Relaxed surfaces of Zn2Ni11O13 (Immm)

Miller indices refer to the conventional cell with roughly a = 3.0 Å, b = 4.2 Å, c = 39.0 Å. A slab's termination, or an adsorbate's site, needn't be the most stable one. Unless it was free, the lattice is the bulk crystal's, which may come from another functional.

A (011) slab (44 Ni, 52 O and 8 Zn atoms), relaxed in RPBE with the first 63 atoms held:
104
Lattice="6.0314 0 0 1.5056 19.7249 0 0 0 22.4479" pbc="T T F"
Zn 1.5 11.826 5.841
O 2.968 10.56 5.955
O 6.066 10.562 5.967
Ni 4.516 9.267 6.082
Ni 1.5 9.158 6.153
O 3.035 7.749 6.298
O 6.011 7.75 6.297
Ni 1.513 6.279 6.443
Ni 4.528 6.292 6.442
O 3.022 4.796 6.585
O 6.046 4.795 6.585
Ni 1.527 3.313 6.765
Ni 4.543 3.314 6.765
O 3.041 1.824 6.931
O 6.054 1.825 6.931
Ni 1.538 0.356 7.087
Ni 4.554 0.357 7.087
O 1.533 18.601 7.261
O 4.548 18.592 7.264
Ni 3.041 17.13 7.409
Ni 6.065 17.131 7.41
O 1.53 12.774 7.618
O 4.546 15.641 7.574
O 1.53 15.659 7.571
Ni 3.075 14.189 7.718
Ni 6.021 14.186 7.718
Ni 3.089 11.09 7.944
O 4.539 12.67 7.894
Ni 5.968 11.087 7.957
O 1.515 9.6 8.231
O 4.528 9.574 8.204
Ni 3.025 8.094 8.345
Ni 6.041 8.094 8.345
O 1.517 6.621 8.505
O 4.533 6.621 8.505
Zn 3.025 5.068 8.674
Zn 6.041 5.068 8.674
O 1.517 3.519 8.842
O 4.533 3.519 8.842
Ni 3.025 2.045 9.002
Ni 6.041 2.045 9.002
O 1.517 0.562 9.163
O 4.533 0.562 9.163
Ni 1.515 18.805 9.324
Ni 4.53 18.805 9.324
O 3.023 17.324 9.485
O 6.038 17.324 9.485
Ni 1.515 15.841 9.646
Ni 4.53 15.841 9.646
O 3.023 14.367 9.806
O 6.038 14.367 9.806
Zn 1.515 12.818 9.974
Zn 4.53 12.818 9.974
O 3.023 11.264 10.143
O 6.038 11.264 10.143
Ni 1.515 9.791 10.303
Ni 4.53 9.791 10.303
O 3.023 8.303 10.464
O 6.038 8.303 10.464
Ni 1.515 6.817 10.626
Ni 4.53 6.817 10.626
O 3.023 5.296 10.791
O 6.038 5.296 10.791
Ni 1.51 3.807 10.971
Ni 4.526 3.806 10.971
O 3.021 2.319 11.106
O 6.037 2.319 11.107
Ni 1.509 0.831 11.274
Ni 4.525 0.831 11.273
O 1.51 19.066 11.397
O 4.525 19.06 11.403
Ni 3.012 17.574 11.595
Ni 6.034 17.576 11.592
O 1.506 16.079 11.74
O 4.524 16.052 11.712
Ni 2.948 14.564 11.982
Ni 6.099 14.56 11.996
O 1.52 12.975 12.052
Ni 3.001 11.463 12.226
Ni 6.09 11.459 12.226
O 4.543 12.87 12.32
O 1.528 10.004 12.372
O 4.543 9.988 12.375
Ni 3.045 8.527 12.544
Ni 6.053 8.527 12.545
O 4.545 7.048 12.728
O 1.53 7.059 12.724
Zn 3.019 5.54 12.918
Zn 6.036 5.54 12.918
O 1.494 4.035 13.068
O 4.512 4.028 13.067
Ni 2.997 2.542 13.195
Ni 6.012 2.54 13.195
O 1.495 1.078 13.323
O 4.504 1.077 13.322
Ni 1.486 19.333 13.484
Ni 4.501 19.342 13.484
O 2.978 17.892 13.625
O 6.035 17.892 13.622
Ni 4.506 16.48 13.784
Ni 1.49 16.367 13.854
O 3.042 15.079 13.977
O 5.975 15.082 13.99
Zn 4.508 13.814 14.097

A (011) slab with H added as an adsorbate (1 H, 44 Ni, 52 O and 8 Zn atoms, net moment 1 μB), relaxed in RPBE with the first 63 atoms held:
105
Lattice="6.0314 0 0 1.5056 19.7249 0 0 0 22.4479" pbc="T T F"
Zn 1.5 11.826 5.841
O 2.968 10.56 5.955
O 6.066 10.562 5.967
Ni 4.516 9.267 6.082
Ni 1.5 9.158 6.153
O 3.035 7.749 6.298
O 6.011 7.75 6.297
Ni 1.513 6.279 6.443
Ni 4.528 6.292 6.442
O 3.022 4.796 6.585
O 6.046 4.795 6.585
Ni 1.527 3.313 6.765
Ni 4.543 3.314 6.765
O 3.041 1.824 6.931
O 6.054 1.825 6.931
Ni 1.538 0.356 7.087
Ni 4.554 0.357 7.087
O 1.533 18.601 7.261
O 4.548 18.592 7.264
Ni 3.041 17.13 7.409
Ni 6.065 17.131 7.41
O 1.53 12.774 7.618
O 4.546 15.641 7.574
O 1.53 15.659 7.571
Ni 3.075 14.189 7.718
Ni 6.021 14.186 7.718
Ni 3.089 11.09 7.944
O 4.539 12.67 7.894
Ni 5.968 11.087 7.957
O 1.515 9.6 8.231
O 4.528 9.574 8.204
Ni 3.025 8.094 8.345
Ni 6.041 8.094 8.345
O 1.517 6.621 8.505
O 4.533 6.621 8.505
Zn 3.025 5.068 8.674
Zn 6.041 5.068 8.674
O 1.517 3.519 8.842
O 4.533 3.519 8.842
Ni 3.025 2.045 9.002
Ni 6.041 2.045 9.002
O 1.517 0.562 9.163
O 4.533 0.562 9.163
Ni 1.515 18.805 9.324
Ni 4.53 18.805 9.324
O 3.023 17.324 9.485
O 6.038 17.324 9.485
Ni 1.515 15.841 9.646
Ni 4.53 15.841 9.646
O 3.023 14.367 9.806
O 6.038 14.367 9.806
Zn 1.515 12.818 9.974
Zn 4.53 12.818 9.974
O 3.023 11.264 10.143
O 6.038 11.264 10.143
Ni 1.515 9.791 10.303
Ni 4.53 9.791 10.303
O 3.023 8.303 10.464
O 6.038 8.303 10.464
Ni 1.515 6.817 10.626
Ni 4.53 6.817 10.626
O 3.023 5.296 10.791
O 6.038 5.296 10.791
Ni 1.509 3.809 10.971
Ni 4.524 3.808 10.972
O 3.019 2.311 11.11
O 6.034 2.31 11.108
Ni 1.505 0.826 11.272
Ni 4.522 0.826 11.271
O 1.51 19.046 11.419
O 4.523 19.066 11.395
O 4.522 16.071 11.625
Ni 3.008 17.557 11.586
Ni 6.028 17.558 11.583
O 1.507 16.059 11.751
Ni 3.016 14.532 12.008
Ni 6.04 14.53 12.005
O 1.518 12.987 12.06
O 4.535 12.996 12.129
Ni 3.021 11.509 12.216
Ni 6.06 11.507 12.216
O 1.527 10.018 12.37
O 4.543 10.021 12.357
Ni 3.041 8.56 12.543
Ni 6.055 8.56 12.543
O 1.53 7.059 12.721
O 4.548 7.056 12.724
Zn 3.022 5.564 12.916
Zn 6.037 5.563 12.915
O 1.493 4.021 13.064
O 4.5 4.017 13.064
Ni 2.992 2.547 13.192
Ni 6.008 2.547 13.193
O 1.475 1.052 13.327
O 4.516 1.053 13.328
Ni 1.477 19.33 13.483
Ni 4.498 19.342 13.475
O 3.062 17.828 13.622
O 5.952 17.833 13.616
Ni 1.49 16.31 13.83
Ni 4.502 16.475 13.794
O 3.164 15.149 13.941
O 5.851 15.153 13.947
Zn 4.527 13.716 14.542
H 4.495 12.453 15.414

A (011) slab with H added as an adsorbate (1 H, 44 Ni, 52 O and 8 Zn atoms, net moment 1 μB), relaxed in RPBE with the first 63 atoms held:
105
Lattice="6.0314 0 0 1.5056 19.7249 0 0 0 22.4479" pbc="T T F"
Zn 4.511 13.793 5.842
O 3.044 15.057 5.967
O 5.979 15.059 5.954
Ni 1.493 16.346 6.086
Ni 4.509 16.456 6.154
O 2.984 17.866 6.309
O 6.04 17.865 6.31
Ni 1.492 19.311 6.444
Ni 4.507 19.322 6.446
O 1.501 1.057 6.616
O 4.51 1.056 6.617
Ni 3.003 2.522 6.752
Ni 6.018 2.52 6.753
O 1.499 4.013 6.893
O 4.517 4.007 6.894
Zn 3.021 5.522 7.041
Zn 6.038 5.522 7.041
O 4.545 7.04 7.221
O 1.53 7.051 7.226
Ni 3.045 8.517 7.403
Ni 6.053 8.517 7.403
O 1.528 9.997 7.575
O 4.543 9.981 7.573
O 4.544 12.863 7.628
Ni 6.09 11.45 7.722
Ni 3.002 11.453 7.722
O 1.521 12.966 7.895
Ni 6.1 14.544 7.948
Ni 2.951 14.548 7.962
O 4.527 16.036 8.232
O 1.509 16.061 8.205
Ni 3.02 17.548 8.346
Ni 6.036 17.548 8.346
O 1.512 19.035 8.507
O 4.528 19.035 8.507
Ni 1.515 0.797 8.669
Ni 4.53 0.797 8.669
O 3.023 2.286 8.83
O 6.038 2.286 8.83
Ni 1.515 3.776 8.992
Ni 4.53 3.776 8.992
O 3.023 5.296 9.157
O 6.038 5.296 9.157
Ni 1.515 6.817 9.322
Ni 4.53 6.817 9.322
O 3.023 8.303 9.484
O 6.038 8.303 9.484
Ni 1.515 9.791 9.645
Ni 4.53 9.791 9.645
O 3.023 11.264 9.805
O 6.038 11.264 9.805
Zn 1.515 12.818 9.974
Zn 4.53 12.818 9.974
O 3.023 14.367 10.142
O 6.038 14.367 10.142
Ni 1.515 15.841 10.302
Ni 4.53 15.841 10.302
O 3.023 17.324 10.463
O 6.038 17.324 10.463
Ni 1.515 18.805 10.624
Ni 4.53 18.805 10.624
O 1.517 0.562 10.785
O 4.533 0.562 10.785
Ni 3.027 2.031 10.956
Ni 6.043 2.032 10.956
O 1.517 3.495 11.079
O 4.533 3.499 11.075
Zn 3.024 5.047 11.273
Zn 6.04 5.047 11.274
O 1.513 6.612 11.395
O 4.531 6.634 11.423
Ni 3.019 8.086 11.591
Ni 6.032 8.086 11.595
O 1.511 9.57 11.632
O 4.527 9.582 11.757
Ni 3.027 11.106 12.01
Ni 6.034 11.104 12.016
O 1.52 12.641 12.129
O 4.535 12.653 12.06
Ni 3.046 14.135 12.219
Ni 6.04 14.132 12.219
O 1.531 15.622 12.358
O 4.546 15.625 12.371
Ni 3.044 17.092 12.537
Ni 6.061 17.092 12.537
O 1.532 18.588 12.684
O 4.55 18.586 12.682
Ni 1.54 0.327 12.863
Ni 4.557 0.327 12.862
O 3.038 1.825 13.026
O 6.06 1.827 13.025
Ni 1.531 3.29 13.174
Ni 4.546 3.293 13.175
O 3.038 4.812 13.351
O 6.026 4.815 13.352
Ni 1.51 6.272 13.48
Ni 4.523 6.28 13.487
O 2.945 7.792 13.634
O 6.089 7.791 13.642
Ni 1.492 9.148 13.803
Ni 4.512 9.312 13.837
O 6.184 10.476 13.948
O 2.839 10.473 13.953
Zn 1.521 11.908 14.552
H 1.482 13.173 15.422

A (011) slab with H added as an adsorbate (1 H, 44 Ni, 52 O and 8 Zn atoms, net moment 1 μB), relaxed in RPBE with the first 63 atoms held:
105
Lattice="6.0314 0 0 1.5056 19.7249 0 0 0 22.4479" pbc="T T F"
Zn 4.511 13.793 5.842
O 3.044 15.057 5.967
O 5.979 15.059 5.954
Ni 1.493 16.346 6.086
Ni 4.509 16.456 6.154
O 2.984 17.866 6.309
O 6.04 17.865 6.31
Ni 1.492 19.311 6.444
Ni 4.507 19.322 6.446
O 1.501 1.057 6.616
O 4.51 1.056 6.617
Ni 3.003 2.522 6.752
Ni 6.018 2.52 6.753
O 1.499 4.013 6.893
O 4.517 4.007 6.894
Zn 3.021 5.522 7.041
Zn 6.038 5.522 7.041
O 4.545 7.04 7.221
O 1.53 7.051 7.226
Ni 3.045 8.517 7.403
Ni 6.053 8.517 7.403
O 1.528 9.997 7.575
O 4.543 9.981 7.573
O 4.544 12.863 7.628
Ni 6.09 11.45 7.722
Ni 3.002 11.453 7.722
O 1.521 12.966 7.895
Ni 6.1 14.544 7.948
Ni 2.951 14.548 7.962
O 4.527 16.036 8.232
O 1.509 16.061 8.205
Ni 3.02 17.548 8.346
Ni 6.036 17.548 8.346
O 1.512 19.035 8.507
O 4.528 19.035 8.507
Ni 1.515 0.797 8.669
Ni 4.53 0.797 8.669
O 3.023 2.286 8.83
O 6.038 2.286 8.83
Ni 1.515 3.776 8.992
Ni 4.53 3.776 8.992
O 3.023 5.296 9.157
O 6.038 5.296 9.157
Ni 1.515 6.817 9.322
Ni 4.53 6.817 9.322
O 3.023 8.303 9.484
O 6.038 8.303 9.484
Ni 1.515 9.791 9.645
Ni 4.53 9.791 9.645
O 3.023 11.264 9.805
O 6.038 11.264 9.805
Zn 1.515 12.818 9.974
Zn 4.53 12.818 9.974
O 3.023 14.367 10.142
O 6.038 14.367 10.142
Ni 1.515 15.841 10.302
Ni 4.53 15.841 10.302
O 3.023 17.324 10.463
O 6.038 17.324 10.463
Ni 1.515 18.805 10.624
Ni 4.53 18.805 10.624
O 1.517 0.562 10.785
O 4.533 0.562 10.785
Ni 3.027 2.036 10.956
Ni 6.042 2.036 10.956
O 1.516 3.495 11.071
O 4.532 3.496 11.072
Zn 3.019 5.046 11.281
Zn 6.035 5.046 11.282
O 1.508 6.625 11.405
O 4.522 6.628 11.402
Ni 3.016 8.064 11.605
Ni 6.02 8.064 11.608
O 1.49 9.551 11.698
O 4.507 9.591 11.745
Ni 2.972 11.03 11.975
Ni 6.043 11.032 11.961
O 1.579 12.632 12.124
Ni 3.06 14.264 12.264
O 1.555 15.656 12.372
O 4.548 15.682 12.412
O 4.612 12.787 12.476
Ni 6.181 14.187 12.499
Ni 6.067 17.134 12.539
Ni 3.064 17.151 12.551
O 1.532 18.601 12.688
O 4.557 18.615 12.687
Ni 1.542 0.361 12.864
Ni 4.559 0.358 12.865
O 3.041 1.835 13.026
O 6.057 1.833 13.025
Ni 1.525 3.315 13.177
Ni 4.541 3.316 13.177
O 3.017 4.811 13.349
O 6.037 4.805 13.348
H 4.515 12.398 13.371
Ni 1.494 6.303 13.494
Ni 4.51 6.315 13.498
O 3.004 7.779 13.647
O 5.997 7.76 13.647
Ni 1.472 9.219 13.812
Ni 4.475 9.317 13.845
O 6.037 10.6 13.947
O 2.903 10.657 13.955
Zn 1.4 12.04 14.165

A (011) slab (44 Ni, 52 O and 8 Zn atoms, net moment 2 μB), relaxed in RPBE with the first 63 atoms held:
104
Lattice="6.0314 0 0 1.5056 19.7249 0 0 0 22.4479" pbc="T T F"
Zn 1.5 11.826 5.841
O 2.968 10.56 5.955
O 6.066 10.562 5.967
Ni 4.516 9.267 6.082
Ni 1.5 9.158 6.153
O 3.035 7.749 6.298
O 6.011 7.75 6.297
Ni 1.513 6.279 6.443
Ni 4.528 6.292 6.442
O 3.022 4.796 6.585
O 6.046 4.795 6.585
Ni 1.527 3.313 6.765
Ni 4.543 3.314 6.765
O 3.041 1.824 6.931
O 6.054 1.825 6.931
Ni 1.538 0.356 7.087
Ni 4.554 0.357 7.087
O 1.533 18.601 7.261
O 4.548 18.592 7.264
Ni 3.041 17.13 7.409
Ni 6.065 17.131 7.41
O 1.53 12.774 7.618
O 4.546 15.641 7.574
O 1.53 15.659 7.571
Ni 3.075 14.189 7.718
Ni 6.021 14.186 7.718
Ni 3.089 11.09 7.944
O 4.539 12.67 7.894
Ni 5.968 11.087 7.957
O 1.515 9.6 8.231
O 4.528 9.574 8.204
Ni 3.025 8.094 8.345
Ni 6.041 8.094 8.345
O 1.517 6.621 8.505
O 4.533 6.621 8.505
Zn 3.025 5.068 8.674
Zn 6.041 5.068 8.674
O 1.517 3.519 8.842
O 4.533 3.519 8.842
Ni 3.025 2.045 9.002
Ni 6.041 2.045 9.002
O 1.517 0.562 9.163
O 4.533 0.562 9.163
Ni 1.515 18.805 9.324
Ni 4.53 18.805 9.324
O 3.023 17.324 9.485
O 6.038 17.324 9.485
Ni 1.515 15.841 9.646
Ni 4.53 15.841 9.646
O 3.023 14.367 9.806
O 6.038 14.367 9.806
Zn 1.515 12.818 9.974
Zn 4.53 12.818 9.974
O 3.023 11.264 10.143
O 6.038 11.264 10.143
Ni 1.515 9.791 10.303
Ni 4.53 9.791 10.303
O 3.023 8.303 10.464
O 6.038 8.303 10.464
Ni 1.515 6.817 10.626
Ni 4.53 6.817 10.626
O 3.023 5.296 10.791
O 6.038 5.296 10.791
Ni 1.51 3.804 10.97
Ni 4.524 3.804 10.97
O 3.021 2.312 11.109
O 6.037 2.316 11.107
Ni 1.503 0.821 11.272
Ni 4.528 0.821 11.274
O 1.508 19.049 11.43
O 4.524 19.061 11.405
O 4.528 16.009 11.603
Ni 3.045 17.556 11.614
Ni 6 17.555 11.614
O 1.509 16.092 11.769
Ni 2.983 14.623 11.995
Ni 6.075 14.623 12.01
O 1.521 13.016 12.077
Ni 2.996 11.484 12.232
Ni 6.094 11.479 12.232
O 1.529 10.017 12.37
O 4.544 9.994 12.373
O 4.544 12.872 12.371
Ni 3.046 8.539 12.543
Ni 6.052 8.538 12.544
O 4.546 7.05 12.729
O 1.529 7.065 12.724
Zn 3.019 5.548 12.915
Zn 6.036 5.548 12.914
O 1.496 4.033 13.069
O 4.506 4.024 13.067
Ni 2.997 2.548 13.193
Ni 6.012 2.549 13.193
O 1.484 1.074 13.327
O 4.519 1.073 13.33
Ni 1.488 19.35 13.508
Ni 4.501 19.364 13.489
O 5.966 17.88 13.644
O 3.051 17.874 13.656
Ni 1.499 16.409 13.875
Ni 4.511 16.572 14.024
Zn 4.525 13.856 14.083
O 3.136 15.227 14.055
O 5.901 15.235 14.083

A (011) slab with H added as an adsorbate (1 H, 44 Ni, 52 O and 8 Zn atoms, net moment 1 μB), relaxed in r2SCAN with the first 61 atoms held:
105
Lattice="5.9095 0 0 1.4756 19.3437 0 0 0 22.2832" pbc="T T F"
Zn 1.474 11.596 5.846
O 2.919 10.384 5.934
O 5.939 10.385 5.942
Ni 1.472 8.985 6.133
Ni 4.427 9.097 6.075
O 2.973 7.597 6.266
O 5.893 7.597 6.266
Ni 1.481 6.162 6.425
Ni 4.435 6.172 6.424
O 2.961 4.704 6.556
O 5.92 4.704 6.556
Ni 1.492 3.252 6.741
Ni 4.447 3.254 6.741
O 2.972 1.792 6.888
O 5.926 1.793 6.889
Ni 1.501 0.348 7.059
Ni 4.455 0.348 7.059
O 1.496 18.233 7.209
O 4.451 18.23 7.21
Ni 2.974 16.792 7.375
Ni 5.935 16.792 7.375
O 1.493 15.328 7.514
O 4.448 15.335 7.516
O 1.49 12.472 7.629
Ni 3.003 13.9 7.684
Ni 5.895 13.899 7.684
O 4.443 12.429 7.848
Ni 3.021 10.878 7.91
Ni 5.855 10.877 7.918
O 4.438 9.395 8.145
O 1.484 9.421 8.165
Ni 2.962 7.935 8.294
Ni 5.917 7.935 8.294
O 1.485 6.483 8.452
O 4.439 6.483 8.452
Zn 2.962 4.974 8.616
Zn 5.917 4.974 8.616
O 1.485 3.466 8.779
O 4.439 3.466 8.779
Ni 2.962 2.015 8.937
Ni 5.917 2.015 8.937
O 1.485 0.555 9.095
O 4.439 0.555 9.095
Ni 1.483 18.442 9.254
Ni 4.438 18.442 9.254
O 2.96 16.985 9.412
O 5.915 16.985 9.412
Ni 1.483 15.526 9.57
Ni 4.438 15.526 9.57
O 2.96 14.074 9.728
O 5.915 14.074 9.728
Zn 1.483 12.567 9.892
Zn 4.438 12.567 9.892
O 2.96 11.057 10.055
O 5.915 11.057 10.055
Ni 1.483 9.606 10.213
Ni 4.438 9.606 10.213
O 2.96 8.142 10.372
O 5.915 8.142 10.372
Ni 1.483 6.683 10.53
Ni 4.438 6.683 10.53
O 2.958 5.204 10.671
O 5.914 5.204 10.671
Ni 1.48 3.741 10.856
Ni 4.435 3.742 10.856
O 2.96 2.277 11.012
O 5.914 2.277 11.012
Ni 1.479 0.818 11.164
Ni 4.434 0.817 11.163
O 1.479 18.693 11.309
O 4.434 18.693 11.31
Ni 2.955 17.237 11.474
Ni 5.91 17.227 11.481
O 4.446 15.747 11.634
O 1.468 15.75 11.638
Ni 2.956 14.32 11.794
Ni 5.91 14.227 11.88
O 1.496 12.744 12.003
O 4.431 12.744 11.996
Ni 5.924 11.263 12.091
Ni 2.969 11.235 12.156
O 1.484 9.817 12.263
O 4.457 9.815 12.255
Ni 2.974 8.37 12.41
Ni 5.929 8.369 12.412
O 1.493 6.916 12.601
O 4.446 6.916 12.602
Zn 2.959 5.444 12.762
Zn 5.913 5.444 12.761
O 1.47 3.963 12.925
O 4.425 3.963 12.925
Ni 2.942 2.508 13.047
Ni 5.897 2.508 13.047
O 1.467 1.06 13.202
O 4.422 1.062 13.201
Ni 1.458 18.967 13.341
Ni 4.421 18.966 13.342
O 2.943 17.536 13.5
O 5.897 17.526 13.506
Ni 1.497 16.106 13.67
Ni 4.392 16.098 13.668
O 2.939 14.762 13.847
O 5.903 14.8 13.84
Zn 2.953 12.89 13.856
H 5.902 14.101 14.498

A (011) slab with H added as an adsorbate (1 H, 44 Ni, 52 O and 8 Zn atoms, net moment 1 μB), relaxed in r2SCAN with the first 61 atoms held:
105
Lattice="5.9095 0 0 1.4756 19.3437 0 0 0 22.2832" pbc="T T F"
Zn 4.424 13.526 5.848
O 2.979 14.737 5.942
O 5.869 14.738 5.935
Ni 1.466 16.022 6.077
Ni 4.421 16.134 6.134
O 2.928 17.521 6.273
O 5.918 17.521 6.274
Ni 1.464 18.94 6.426
Ni 4.419 18.948 6.428
O 1.472 1.046 6.578
O 4.422 1.045 6.578
Ni 2.944 2.485 6.734
Ni 5.899 2.483 6.734
O 1.472 3.945 6.86
O 4.428 3.944 6.861
Zn 2.959 5.419 7.02
Zn 5.914 5.419 7.02
O 1.493 6.91 7.182
O 4.447 6.907 7.181
Ni 2.977 8.351 7.371
Ni 5.926 8.35 7.371
O 1.492 9.803 7.517
O 4.446 9.81 7.515
O 4.444 12.662 7.635
Ni 2.938 11.239 7.686
Ni 5.957 11.238 7.686
O 1.487 12.707 7.849
Ni 2.898 14.258 7.922
Ni 5.973 14.257 7.913
O 1.48 15.742 8.144
O 4.436 15.717 8.165
Ni 2.958 17.206 8.295
Ni 5.913 17.206 8.295
O 1.481 18.668 8.454
O 4.436 18.668 8.454
Ni 1.483 0.786 8.612
Ni 4.438 0.786 8.612
O 2.96 2.25 8.771
O 5.915 2.25 8.771
Ni 1.483 3.712 8.93
Ni 4.438 3.712 8.93
O 2.96 5.197 9.091
O 5.915 5.197 9.091
Ni 1.483 6.683 9.253
Ni 4.438 6.683 9.253
O 2.96 8.142 9.411
O 5.915 8.142 9.411
Ni 1.483 9.606 9.57
Ni 4.438 9.606 9.57
O 2.96 11.057 9.728
O 5.915 11.057 9.728
Zn 1.483 12.567 9.892
Zn 4.438 12.567 9.892
O 2.96 14.074 10.055
O 5.915 14.074 10.055
Ni 1.483 15.526 10.213
Ni 4.438 15.526 10.213
O 2.96 16.985 10.371
O 5.915 16.985 10.371
Ni 1.483 18.442 10.53
Ni 4.438 18.442 10.53
O 1.483 0.553 10.682
O 4.437 0.553 10.681
Ni 2.962 2.003 10.849
Ni 5.917 2.002 10.849
O 1.483 3.446 10.991
O 4.438 3.446 10.991
Zn 2.961 4.95 11.167
Zn 5.916 4.949 11.169
O 1.483 6.473 11.313
O 4.438 6.473 11.313
Ni 2.96 7.916 11.489
Ni 5.915 7.906 11.482
O 1.496 9.393 11.637
O 4.426 9.391 11.641
Ni 5.914 10.817 11.796
Ni 2.96 10.91 11.885
O 1.479 12.394 11.997
O 4.452 12.393 12.003
Ni 2.971 13.877 12.093
Ni 5.924 13.903 12.159
O 1.503 15.325 12.257
O 4.44 15.322 12.263
Ni 2.977 16.777 12.409
Ni 5.931 16.775 12.406
O 1.495 18.227 12.574
O 4.452 18.226 12.573
Ni 1.501 0.332 12.723
Ni 4.455 0.332 12.723
O 2.971 1.786 12.899
O 5.926 1.786 12.898
Ni 1.492 3.235 13.037
Ni 4.447 3.235 13.037
O 2.961 4.698 13.221
O 5.916 4.7 13.222
Ni 1.482 6.154 13.348
Ni 4.429 6.154 13.347
O 2.952 7.599 13.521
O 5.907 7.59 13.515
Ni 1.442 9.031 13.672
Ni 4.458 9.024 13.675
O 2.953 10.329 13.843
O 5.9 10.372 13.845
Zn 5.917 12.245 13.859
H 2.949 11.026 14.505

A (011) slab (44 Ni, 52 O and 8 Zn atoms), relaxed in r2SCAN with the first 61 atoms held:
104
Lattice="5.9095 0 0 1.4756 19.3437 0 0 0 22.2832" pbc="T T F"
Zn 1.474 11.596 5.846
O 2.919 10.384 5.934
O 5.939 10.385 5.942
Ni 1.472 8.985 6.133
Ni 4.427 9.097 6.075
O 2.973 7.597 6.266
O 5.893 7.597 6.266
Ni 1.481 6.162 6.425
Ni 4.435 6.172 6.424
O 2.961 4.704 6.556
O 5.92 4.704 6.556
Ni 1.492 3.252 6.741
Ni 4.447 3.254 6.741
O 2.972 1.792 6.888
O 5.926 1.793 6.889
Ni 1.501 0.348 7.059
Ni 4.455 0.348 7.059
O 1.496 18.233 7.209
O 4.451 18.23 7.21
Ni 2.974 16.792 7.375
Ni 5.935 16.792 7.375
O 1.493 15.328 7.514
O 4.448 15.335 7.516
O 1.49 12.472 7.629
Ni 3.003 13.9 7.684
Ni 5.895 13.899 7.684
O 4.443 12.429 7.848
Ni 3.021 10.878 7.91
Ni 5.855 10.877 7.918
O 4.438 9.395 8.145
O 1.484 9.421 8.165
Ni 2.962 7.935 8.294
Ni 5.917 7.935 8.294
O 1.485 6.483 8.452
O 4.439 6.483 8.452
Zn 2.962 4.974 8.616
Zn 5.917 4.974 8.616
O 1.485 3.466 8.779
O 4.439 3.466 8.779
Ni 2.962 2.015 8.937
Ni 5.917 2.015 8.937
O 1.485 0.555 9.095
O 4.439 0.555 9.095
Ni 1.483 18.442 9.254
Ni 4.438 18.442 9.254
O 2.96 16.985 9.412
O 5.915 16.985 9.412
Ni 1.483 15.526 9.57
Ni 4.438 15.526 9.57
O 2.96 14.074 9.728
O 5.915 14.074 9.728
Zn 1.483 12.567 9.892
Zn 4.438 12.567 9.892
O 2.96 11.057 10.055
O 5.915 11.057 10.055
Ni 1.483 9.606 10.213
Ni 4.438 9.606 10.213
O 2.96 8.142 10.372
O 5.915 8.142 10.372
Ni 1.483 6.683 10.53
Ni 4.438 6.683 10.53
O 2.959 5.209 10.669
O 5.914 5.209 10.67
Ni 1.48 3.741 10.856
Ni 4.435 3.741 10.856
O 2.96 2.281 11.01
O 5.914 2.281 11.009
Ni 1.48 0.817 11.164
Ni 4.434 0.816 11.165
O 1.48 18.694 11.308
O 4.435 18.698 11.303
Ni 2.958 17.231 11.48
Ni 5.909 17.23 11.482
O 1.48 15.736 11.617
O 4.434 15.759 11.632
O 4.441 12.719 11.932
Ni 3.018 14.273 11.866
Ni 5.851 14.273 11.857
Ni 3.001 11.249 12.094
Ni 5.894 11.249 12.095
O 1.488 12.672 12.148
O 1.491 9.817 12.275
O 4.446 9.812 12.259
Ni 2.969 8.361 12.41
Ni 5.933 8.361 12.41
O 1.492 6.915 12.601
O 4.447 6.919 12.601
Zn 2.959 5.436 12.762
Zn 5.912 5.436 12.762
O 1.471 3.967 12.924
O 4.425 3.968 12.924
Ni 2.942 2.504 13.047
Ni 5.897 2.506 13.047
O 1.466 1.067 13.198
O 4.425 1.068 13.199
Ni 1.463 18.97 13.342
Ni 4.418 18.962 13.342
O 2.963 17.544 13.497
O 5.88 17.545 13.498
Ni 1.466 16.156 13.641
Ni 4.421 16.043 13.698
O 2.914 14.761 13.843
O 5.933 14.759 13.835
Zn 1.469 13.548 13.929
